Relaxed crystal structures

TaIrSn (F-43m), relaxed in HSE06:
{"group": "F-43m", "cell": {"a": 6.177}, "sites": [["Ta", "4a", 0, 0, 0], ["Sn", "4b", 0.5, 0.5, 0.5], ["Ir", "4c", 0.25, 0.25, 0.25]]}

K2Sn2O3 (I213), relaxed in HSE06:
{"group": "I2_13", "cell": {"a": 8.418}, "sites": [["K", "8a", 0.2429, 0.2429, 0.2429], ["Sn", "8a", 0.0075, 0.0075, 0.0075], ["O", "12b", 0.9847, 0, 0.25]]}

Rb2Sn2O3 (R-3m), relaxed in HSE06:
{"group": "R-3m", "cell": {"a": 6.13, "c": 15.273}, "sites": [["Rb", "3a", 0, 0, 0], ["Rb", "3b", 0, 0, 0.5], ["Sn", "6c", 0, 0, 0.2659], ["O", "9e", 0.5, 0, 0]]}

CsKSn2O3 (R-3m), relaxed in HSE06:
{"group": "R-3m", "cell": {"a": 6.22, "c": 15.085}, "sites": [["Cs", "3a", 0, 0, 0], ["K", "3b", 0, 0, 0.5], ["Sn", "6c", 0, 0, 0.2664], ["O", "9e", 0.5, 0, 0]]}

RbKSn2O3 (R-3m), relaxed in HSE06:
{"group": "R-3m", "cell": {"a": 6.062, "c": 15.033}, "sites": [["K", "3a", 0, 0, 0], ["Rb", "3b", 0, 0, 0.5], ["Sn", "6c", 0, 0, 0.2637], ["O", "9e", 0.5, 0, 0]]}

K3NaSn4O6 (R3), relaxed in HSE06:
{"group": "R3", "cell": {"a": 11.718, "c": 7.199}, "sites": [["Na", "3a", 0, 0, 0.45], ["K", "9b", 0.9965, 0.4911, 0.5184], ["Sn", "3a", 0, 0, 0.0176], ["Sn", "9b", 0.8344, 0.173, 0.6792], ["O", "9b", 0.0958, 0.1702, 0.1701], ["O", "9b", 0.2338, 0.9993, 0.521]]}

Cs2Sn2O3 (R-3m), relaxed in HSE06:
{"group": "R-3m", "cell": {"a": 6.253, "c": 16.482}, "sites": [["Cs", "3a", 0, 0, 0], ["Cs", "3b", 0, 0, 0.5], ["Sn", "6c", 0, 0, 0.2729], ["O", "9e", 0.5, 0, 0]]}

CsRbSn2O3 (R-3m), relaxed in HSE06:
{"group": "R-3m", "cell": {"a": 6.153, "c": 16.299}, "sites": [["Rb", "3a", 0, 0, 0], ["Cs", "3b", 0, 0, 0.5], ["Sn", "6c", 0, 0, 0.2708], ["O", "9e", 0.5, 0, 0]]}

K7NaSn8O12 (R3), relaxed in HSE06:
{"group": "R3", "cell": {"a": 11.811, "c": 14.469}, "sites": [["Na", "3a", 0, 0, 0.2238], ["K", "3a", 0, 0, 0.7439], ["K", "9b", 0.0065, 0.5091, 0.2544], ["K", "9b", 0.0006, 0.5053, 0.753], ["Sn", "3a", 0, 0, 0.0039], ["Sn", "3a", 0, 0, 0.5085], ["Sn", "9b", 0.1634, 0.8295, 0.3339], ["Sn", "9b", 0.1637, 0.8192, 0.833], ["O", "9b", 0.8997, 0.8297, 0.0769], ["O", "9b", 0.909, 0.827, 0.5811], ["O", "9b", 0.7792, -0.0028, 0.2537], ["O", "9b", 0.7488, 0.0052, 0.7561]]}

RbSn (I41/acd), relaxed in HSE06:
{"group": "I4_1/acd", "origin": 2, "cell": {"a": 11.876, "c": 19.434}, "sites": [["Rb", "16e", 0.3613, 0, 0.25], ["Rb", "16f", 0.3776, 0.6276, 0.125], ["Sn", "32g", 0.063, 0.1425, 0.9288]]}

K7NaSn8O12 (R32), relaxed in HSE06:
{"group": "R32", "cell": {"a": 11.964, "c": 14.32}, "sites": [["Na", "3a", 0, 0, 0], ["K", "9d", 0.5013, 0, 0], ["K", "3b", 0, 0, 0.5], ["K", "9e", 0.5012, 0, 0.5], ["Sn", "6c", 0, 0, 0.2585], ["Sn", "18f", 0.5013, 0.0026, 0.2607], ["O", "9d", 0.214, 0, 0], ["O", "9d", 0.7259, 0, 0], ["O", "18f", 0.2276, 0.4981, -0.0019]]}

K7NaSn8O12 (R32), relaxed in HSE06:
{"group": "R32", "cell": {"a": 12.044, "c": 14.15}, "sites": [["K", "3a", 0, 0, 0], ["K", "9d", 0.4993, 0, 0], ["K", "9e", 0.5, 0, 0.5], ["Na", "3b", 0, 0, 0.5], ["Sn", "6c", 0, 0, 0.271], ["Sn", "18f", 0.0045, 0.5027, 0.745], ["O", "9d", 0.243, 0, 0], ["O", "9d", 0.7399, 0, 0], ["O", "18f", 0.0729, 0.1634, 0.6511]]}
